Relaxed structures: amorphous Ge19S81

A learned potential made each cell by melting and quenching, and DFT then relaxed it at 0 K.

A cell of the glass, with its volume free (Ge19S81), relaxed in r2SCAN+rVV10:
100
Lattice="14.0723 0 0 0 14.0723 0 0 0 14.0723" pbc="T T T"
Ge 8.25 12.595 0.028
S 10.141 8.663 0.297
S 6.468 9.886 0.363
Ge 3.539 6.838 0.622
S 12.123 5.222 0.885
S 13.586 11.752 0.898
S 8.81 0.36 1.157
Ge 6.88 1.49 1.271
Ge 6.735 7.872 1.389
S 12.505 1.338 1.487
S 3.06 3.902 1.498
S 1.188 4.709 1.507
S 10.212 5.243 1.478
S 2.448 10.532 1.642
S 7.558 11.156 1.583
S 1.574 6.738 1.772
S 5.049 0.344 1.874
S 0.466 10.2 1.868
Ge 9.966 7.41 2.146
S 0.333 1.315 2.274
S 4.836 7.278 2.368
S 7.263 3.285 2.59
S 8.052 7.929 3.179
S 0.393 13.681 3.449
S 11.598 8.026 3.517
S 2.872 11.364 3.58
S 4.875 11.147 3.754
Ge 5.53 13.319 3.787
S 12.643 3.658 3.984
S 9.954 1.52 4.097
S 6.515 2.693 4.392
S 7.655 13.135 4.395
S 3.317 3.268 4.636
S 12.826 13.745 4.667
S 3.468 5.313 4.993
Ge 8.018 1.162 5.102
S 9.604 5.132 5.07
Ge 10.815 3.257 5.161
S 13.278 5.219 5.163
Ge 11.406 6.492 5.156
S 1.563 2.711 5.366
S 4.338 0.248 5.455
S 1.373 9.103 5.473
S 3.289 8.433 5.784
S 0.106 7.75 6.37
S 13.232 0.027 6.667
S 12.385 10.959 6.828
S 3.673 11.562 7.019
S 4.947 13.189 7.027
Ge 4.16 5.125 7.143
S 10.936 7.417 7.128
S 13.186 2.012 7.157
S 8.045 0.765 7.311
S 11.296 2.749 7.322
S 6.299 5.786 7.359
S 1.933 2.862 7.533
Ge 12.587 8.851 7.542
S 3.935 2.95 7.716
Ge 3.374 8.319 8.051
S 9.227 11.351 8.16
S 8.433 2.47 8.348
S 2.76 6.224 8.498
S 5.367 8.964 8.834
Ge 11.357 11.166 8.808
S 1.724 9.482 8.959
Ge 2.648 11.524 8.99
S 6.648 2.924 9.327
Ge 6.248 6.967 9.275
S 1.02 12.901 9.624
S 8.435 7.278 9.723
S 12.167 9.287 9.73
S 8.198 11.866 9.876
S 5.953 1.159 10.084
S 11.712 12.98 10.066
S 3.956 11.778 10.799
S 1.01 2.075 10.865
S 5.234 5.912 11.006
S 2.922 2.327 11.12
Ge 9.736 13 11.084
S 8.357 8.618 11.284
S 3.584 7.061 11.391
S 9.319 1.078 11.547
Ge 1.946 12.341 11.622
Ge 7.143 0.894 11.97
S 10.459 5.69 12.144
S 0.023 3.3 12.312
S 12.329 2.344 12.431
S 1.06 10.418 12.416
S 6.576 12.915 12.647
S 3.532 0.959 12.787
Ge 9.039 7.294 12.989
S 3.982 8.272 13.003
S 10.025 11.852 13
S 12.156 6.212 13.056
S 13.288 10.975 13.059
S 1.913 13.961 13.2
S 6.526 2.511 13.379
S 12.516 0.659 13.626
S 3.806 4.767 13.858
S 7.303 6.284 14.011

A cell of the glass, with its volume free (Ge19S81), relaxed in r2SCAN+rVV10:
100
Lattice="14.0742 0 0 0 14.0742 0 0 0 14.0742" pbc="T T T"
S 7.008 13.663 0.112
S 3.455 0.969 0.239
Ge 10.736 5.419 0.171
S 10.669 7.685 0.205
S 3.79 7.338 0.343
S 13.883 4.103 0.435
S 6.765 9.304 0.416
S 5.005 4.254 0.6
S 1.87 12.12 0.655
S 8.352 12.18 0.81
S 13.947 9.43 1.064
S 0.9 5.602 1.285
S 1.77 10.192 1.328
Ge 5.4 8.103 1.746
S 2.75 2.007 1.809
S 7.278 10.83 1.796
S 9.674 8.041 1.963
S 0.798 1.348 2.067
S 11.142 4.72 2.263
S 11.925 0.146 2.403
S 4.921 5.014 2.484
Ge 1.093 13.239 2.465
S 6.501 6.327 2.632
S 13.011 12.559 2.77
S 4.409 9.49 3.24
Ge 10.846 6.653 3.278
Ge 0.199 5.954 3.428
S 12.776 7.543 3.945
S 2.762 12.745 3.896
S 2.071 6.846 4.326
S 7.821 12.772 4.449
S 11.445 0.62 4.477
S 8.653 2.434 4.502
S 13.823 4.046 4.53
S 10.724 2.443 4.744
S 1.668 3.319 4.676
S 5.648 9.571 4.921
S 9.418 6.259 4.962
S 10.94 11.405 5.094
S 4.687 2.64 5.475
S 6.416 13.857 5.477
S 9.418 8.199 5.561
Ge 2.529 5.12 5.686
S 0.229 10.803 5.79
Ge 1.643 12.538 5.786
S 0.467 0.35 5.916
S 4.715 4.639 5.994
Ge 9.178 12.244 6.148
Ge 7.93 1.27 6.285
S 4.531 9.37 6.563
Ge 12.514 11.823 6.623
S 11.017 8.274 6.906
S 3.829 1.565 6.983
S 4.644 7.359 7.238
S 9.522 0.06 7.288
S 3.223 12.254 7.345
S 13.089 13.898 7.253
S 8.291 10.719 7.519
S 1.487 5.367 7.65
S 7.156 2.596 7.91
S 9.87 4.791 7.869
S 8.23 5.943 8.322
Ge 10.19 9.822 8.275
Ge 2.748 7.031 8.434
Ge 5.468 1.302 8.579
S 1.499 8.882 8.679
S 11.865 11.24 8.673
S 6.117 13.238 8.832
S 2.028 12.347 9.007
S 1.802 0.262 9.45
S 12.455 3.243 9.59
Ge 10.369 4.021 9.921
Ge 8.838 7.126 10.146
S 6.369 9.326 10.109
S 9.817 9.115 10.326
S 4.836 2.153 10.53
S 3.57 6.552 10.459
S 12.704 0.111 10.671
Ge 0.968 8.585 10.835
S 8.853 2.677 10.868
Ge 6.1 12.769 11.022
Ge 3.299 0.63 11.111
S 10.44 5.91 11.125
S 6.817 7.626 11.125
S 12.99 2.024 11.189
S 7.268 10.876 11.218
S 1.769 6.578 11.447
S 12.919 8.399 11.511
S 10.797 13.767 11.527
S 10.838 11.795 11.843
S 1.415 10.482 11.942
S 4.066 12.773 11.92
S 7.497 14.053 12.26
S 2.187 1.637 12.752
S 9.545 2.672 12.819
Ge 13.562 9.968 12.973
S 12.63 4.9 13.104
S 5.021 6.008 13.502
S 11.94 11.408 13.56
S 8.794 4.278 13.822

A cell of the glass, with its volume free (Ge19S81), relaxed in r2SCAN+rVV10:
100
Lattice="14.0703 0 0 0 14.0703 0 0 0 14.0703" pbc="T T T"
S 2.601 2.064 0.148
S 0.873 8.809 0.123
S 1.656 0.241 0.338
S 8.13 11.878 0.305
Ge 5.938 12.324 0.447
S 9.51 4.957 0.596
S 7.426 8.251 0.641
S 10.356 3.108 0.902
S 1.192 3.359 0.907
S 6.052 1.413 1.074
S 7.577 4.828 1.273
S 2.219 9.757 1.386
S 12.398 12.933 1.829
S 10.627 13.94 1.836
S 8.78 8.744 2.027
S 11.999 10.905 1.983
S 5.229 12.333 2.559
S 12.809 5.271 2.79
Ge 5.174 0.46 2.921
Ge 11.258 3.625 2.911
S 2.374 6.638 2.949
S 11.536 6.786 3.431
Ge 1.991 8.794 3.395
S 3.031 0.629 3.529
S 7.668 9.82 3.53
S 10.493 0.629 3.751
S 12.15 1.821 3.899
S 5.867 6.931 4.092
S 9.535 4.381 4.167
S 0.268 11.279 4.22
S 3.668 9.932 4.349
S 6.556 1.388 4.414
S 4.206 4.054 4.39
S 0.108 9.282 4.543
S 9.977 11.749 4.723
Ge 2.723 5.637 4.915
S 9.059 9.854 4.937
Ge 3.048 2.267 5.038
S 0.886 2.894 5.103
S 7.539 6.684 5.322
S 11.533 6.753 5.424
Ge 4.69 8.302 5.443
S 10.599 4.806 5.821
S 1.299 12.117 5.859
S 1.022 4.716 6.022
S 5.638 12.335 5.984
S 0.276 13.842 6.107
Ge 5.694 0.489 6.273
S 3.262 7.022 6.559
S 6.074 9.239 6.912
Ge 10.287 12.135 6.901
S 3.819 1.465 6.983
S 6.963 6.079 7.126
S 7.057 3.943 7.246
S 10.822 0.19 7.318
S 12.221 11.164 7.566
Ge 12.827 13.307 7.71
Ge 6.82 12.355 7.878
S 7.133 0.499 7.993
S 2.594 10.03 8.208
S 8.703 11.204 8.166
S 0.371 7.612 8.425
S 12.444 4.986 8.56
S 0.909 2.751 8.738
Ge 4.78 9.667 8.723
S 6.009 3.795 8.951
S 9.514 7.083 9.193
S 13.229 1.852 9.408
S 10.902 8.565 9.459
S 1.254 9.158 9.467
S 5.537 11.619 9.549
S 13.605 13.927 9.735
S 9.532 3.495 9.819
Ge 0.05 5.822 9.789
Ge 10.733 5.357 9.946
S 1.49 4.077 10.169
S 3.992 6.628 10.214
S 5.385 8.123 10.248
Ge 7.535 4.08 10.625
S 11.325 11.579 10.934
S 8.015 9.75 11.237
Ge 10.232 9.651 11.314
S 13.269 6.679 11.7
S 7.374 5.986 11.822
S 2.824 6.989 11.869
S 11.658 5.442 11.991
S 6.924 2.69 12.258
S 11.27 12.407 12.82
S 0.296 0.29 12.883
S 0.163 10.339 13.051
S 10.865 8.853 13.305
Ge 7.339 10.071 13.339
S 5.155 10.658 13.267
Ge 6.535 4.596 13.366
S 13.85 3.425 13.481
S 4.013 6.845 13.532
S 12.919 1.589 13.587
S 5.273 0.209 13.674
Ge 12.135 10.617 13.846
S 4.363 4.874 13.97

A cell of the glass, with its volume free (Ge19S81), relaxed in r2SCAN+rVV10:
100
Lattice="14.3266 0 0 0 14.3266 0 0 0 14.3266" pbc="T T T"
S 4.14 5.318 0.509
Ge 3.204 12.328 0.508
S 1.685 13.955 0.548
Ge 8.083 6.343 0.8
S 10.304 6.566 0.781
S 5.712 8.78 1.147
S 2.431 4.58 1.458
S 0.055 10.595 1.508
S 7.641 8.378 1.673
S 3.042 2.673 1.774
S 7.597 4.425 1.824
S 13.411 6.45 2.107
S 12.457 4.655 2.236
Ge 5.456 4.824 2.26
S 9.691 0.492 2.371
S 2.44 8.018 2.503
S 3.562 11.477 2.532
Ge 1.798 10.122 2.819
S 7.801 0.053 2.971
Ge 4.619 8.176 3.021
S 4.585 2.929 3.143
S 13.958 3.526 3.123
S 10.168 2.248 3.337
Ge 13.554 11.416 3.431
S 11.458 10.645 3.779
S 13.199 13.623 3.817
S 5.425 6.325 3.919
S 13.502 6.933 4.112
S 8 12.707 4.257
S 0.624 0.124 4.449
Ge 0.175 5.007 4.746
S 5.038 9.668 4.707
S 0.798 10.601 4.768
S 2.38 5.089 5.08
S 10.983 1.957 5.21
S 9.64 13.067 5.393
S 11.685 9.681 5.551
S 8.017 8.633 5.724
S 4.592 0.019 5.99
S 9.509 7.285 6.152
S 5.903 1.561 6.289
S 4.79 8.468 6.332
S 1.062 13.663 6.33
S 9.344 1.857 6.419
S 2.697 8.638 6.353
S 7.136 4.652 6.463
S 13.906 4.444 6.83
S 12.17 11.166 6.94
S 9.222 14.164 7.048
Ge 1.794 4.495 7.142
S 8.212 10.185 7.053
S 5.251 4.99 7.217
S 14.005 7.975 7.4
S 4.9 13.009 7.498
S 13.861 13.819 7.627
S 2.573 2.484 7.727
Ge 8.427 6.061 7.68
Ge 4.777 2.864 7.762
Ge 1.773 7.851 8.204
Ge 13.524 9.974 8.308
S 12.148 2.15 8.451
S 10.088 4.915 8.64
S 13.954 1.27 8.746
S 10.885 8.601 8.773
S 2.418 5.822 8.854
Ge 7.281 9.363 8.931
S 1.124 10.902 9.008
S 7.081 7.133 9.086
S 3.71 13.634 9.067
S 5.101 9.851 9.342
Ge 11.143 6.571 9.721
S 5.61 2.618 9.813
S 8.915 1.822 9.872
S 13.283 5.965 9.992
S 1.773 9.216 9.998
S 11.437 13.167 9.981
Ge 11.001 1.054 10.068
S 12.173 9.583 10.064
Ge 5.07 0.522 10.414
S 8.374 10.292 10.667
S 6.967 13.734 10.908
S 5.311 10.997 11.06
S 12.876 4.324 11.16
S 0.652 13.857 11.303
S 8.063 1.01 11.557
S 10.193 7.117 11.66
Ge 12.778 13.707 11.691
S 6.822 10.026 12.008
S 11.855 1.368 12.117
S 3.767 0.783 12.258
S 7.593 4.543 12.272
S 9.317 3.796 13.086
Ge 10.714 5.567 13.142
S 7.133 6.403 13.104
S 12.844 4.902 13.152
S 2.253 11.047 13.247
Ge 0.786 12.736 13.22
S 12.923 12.303 13.428
S 5.062 0.584 13.817
S 5.286 12.91 14.193

A cell of the glass, with its volume free (Ge19S81), relaxed in r2SCAN+rVV10:
100
Lattice="14.0899 0 0 0 14.0899 0 0 0 14.0899" pbc="T T T"
S 6.017 10.864 0.13
S 3.32 6.04 0.213
S 11.2 4.032 0.606
S 9.481 5.14 0.832
S 8.925 13.529 0.868
S 6.875 7.373 1.006
S 6.911 13.617 1.288
S 2.672 13.511 1.466
Ge 4.722 7.159 1.598
S 2.246 5.142 1.734
S 6.416 1.455 1.851
S 9.463 10.092 1.88
S 3.859 9.226 1.989
S 5.566 10.333 2.057
S 12.002 12.414 2.246
S 13.288 1.814 2.425
Ge 9.772 12.219 2.488
Ge 11.377 2.968 2.583
S 12.195 7.845 2.665
S 3.742 4.227 2.759
S 3.99 13.228 2.999
S 9.654 1.747 3.277
S 4.759 5.896 3.478
Ge 10.443 8.97 3.558
Ge 12.833 14.004 3.561
S 6.095 1.421 3.854
S 13.689 8.284 3.98
S 4.086 0.88 4.082
S 11.372 4.446 4.283
S 8.617 12.713 4.317
S 0.744 13.281 4.329
S 8.941 7.507 4.371
S 7.457 8.9 4.664
Ge 9.705 3.182 5.011
S 1.367 5.79 5.158
S 11.203 10.23 5.262
S 7.738 4.169 5.355
S 13.696 6.774 5.408
S 3.368 8.401 5.528
S 11.891 0.157 5.561
Ge 9.307 11.269 5.879
S 3.478 11.812 6.293
Ge 14.018 13.996 6.275
S 2.7 6.677 6.448
S 7.715 9.802 6.498
S 0.306 9.881 6.896
S 0.77 1.826 7.049
S 9.935 2.263 7.038
Ge 2.553 9.871 7.029
S 6.421 1.097 7.069
Ge 7.812 2.881 7.196
S 4.167 3.509 7.227
S 5.719 6.918 7.601
S 9.513 12.763 7.587
S 4.217 12.454 8.124
S 4.817 1.782 8.151
S 0.166 12.858 8.197
S 11.845 7.605 8.361
Ge 5.464 4.863 8.46
S 13.759 4.377 8.696
Ge 13.683 8.871 8.745
S 5.058 10.736 8.813
Ge 0.381 0.831 9.028
S 8.163 12.133 8.951
S 7.427 3.98 9.052
S 6.964 7.627 9.075
S 3.347 9.614 9.133
S 1.157 7.483 9.544
Ge 12.599 6.006 9.682
S 12.462 1.214 9.964
S 12.915 10.487 10.085
S 2.079 1.335 10.379
S 9.61 11.538 10.442
Ge 12.862 3.326 10.463
S 4.532 5.236 10.465
S 11.106 4.709 10.726
Ge 6.096 6.716 10.97
S 14.073 6.897 11.127
S 11.83 9.511 11.584
S 2.01 11.994 11.568
S 8.141 6.166 11.765
S 0.116 12.744 11.752
S 5.963 2.423 12.067
S 9.11 2.666 12.088
S 4.956 8.188 12.186
S 8.696 11.243 12.172
S 8.559 9.111 12.255
Ge 1.158 1.765 12.386
S 14 3.594 12.383
S 7.593 1.298 12.452
S 1.614 9.001 12.857
Ge 8.172 4.422 13.185
S 2.447 10.84 13.197
S 0.062 0.009 13.269
Ge 6.676 8.869 13.435
S 12.605 10.094 13.353
S 6.057 3.803 13.623
S 2.864 2.192 13.802
S 3.619 0.29 13.936
S 14.071 8.809 14.07

A cell of the glass, with its volume free (Ge19S81), relaxed in r2SCAN+rVV10:
100
Lattice="14.1153 0 0 0 14.1153 0 0 0 14.1153" pbc="T T T"
S 8.653 11.8 0.089
S 1.624 3.653 0.324
S 10.663 11.76 0.518
S 4.53 7.432 0.672
Ge 1.26 1.48 0.784
S 8.005 1.139 0.857
S 4.699 2.628 1.066
Ge 6.89 3.001 1.368
S 5.392 10.985 1.547
S 2.67 7.46 1.643
S 7.965 8.288 1.611
S 0.026 11.792 1.877
S 2.567 0.138 2.022
S 13.498 1.288 1.981
S 2.394 9.265 2.508
S 12.814 6.01 2.592
Ge 6.709 9.689 2.798
Ge 0.567 13.722 2.866
S 11.696 9.171 2.959
S 7.034 3.7 3.514
S 11.725 4.545 3.507
Ge 12.757 11.068 3.455
S 8.338 10.97 3.686
S 5.043 4.05 3.83
S 11.312 12.724 3.87
S 0.014 6.705 4.008
S 7.518 12.807 4.039
S 5.628 8.335 4.22
Ge 3.612 9.271 4.415
S 4.215 2.292 4.516
S 10.182 5.408 4.549
Ge 12.871 8.439 4.738
S 11.861 1.764 5.021
S 3.886 11.425 5.079
S 0.597 13.62 5.091
S 13.926 10.343 5.228
Ge 12.49 13.776 5.419
S 2.633 8.084 6.006
S 7.118 12.781 6.073
Ge 3.891 2.912 6.648
Ge 11.08 5.932 6.563
S 11.785 8.045 6.662
S 1.981 4.085 6.815
S 2.948 11.564 6.921
Ge 12.182 2.589 7.053
S 12.871 4.702 7.096
S 8.703 13.512 7.074
S 10.191 11.955 7.166
S 11.861 13.025 7.49
S 5.681 3.945 7.552
Ge 3.089 9.477 7.71
S 5.052 5.878 7.759
S 3.265 1.177 7.931
S 7.899 9.844 7.864
S 10.218 2.261 8.026
S 13.731 1.312 8.095
S 9.466 5.921 8.109
Ge 1.497 2.502 8.324
S 6.156 10.634 8.528
S 4.944 9.019 8.91
S 0.095 10.495 8.971
S 3.487 5.846 9.165
S 1.49 9.019 9.221
Ge 9.978 4.072 9.274
S 8.84 9.262 9.624
S 1.897 13.125 9.916
S 1.361 3.45 10.338
S 8.074 3.698 10.391
S 13.771 6.763 10.439
S 0.431 11.836 10.49
S 12.017 7.561 10.635
S 3.725 12.306 10.556
S 8.998 11.031 10.66
S 11.582 4.363 10.811
S 10.978 11.496 10.88
S 5.126 3.455 11.003
S 3.938 6.579 10.991
S 12.365 1.271 11.077
S 8.459 1.884 11.254
S 10.832 6.014 11.643
Ge 0.187 2.189 11.799
S 5.327 5.246 11.88
S 3.821 2.237 12.038
S 0.717 7.185 12.387
S 6.498 9.387 12.539
S 3.658 12.218 12.58
S 1.205 0.521 12.874
Ge 11.319 10.49 12.887
S 11.663 0.858 12.965
S 10.045 8.669 13.027
S 2.981 10.314 13.077
S 13.46 10.007 13.301
Ge 8.882 2.491 13.396
S 13.935 3.74 13.446
S 4.872 1.361 13.534
S 13.439 7.918 13.556
S 11.064 2.615 13.842
Ge 8.241 9.6 13.938
S 7.871 4.387 14.008
Ge 4.841 9.513 14.028
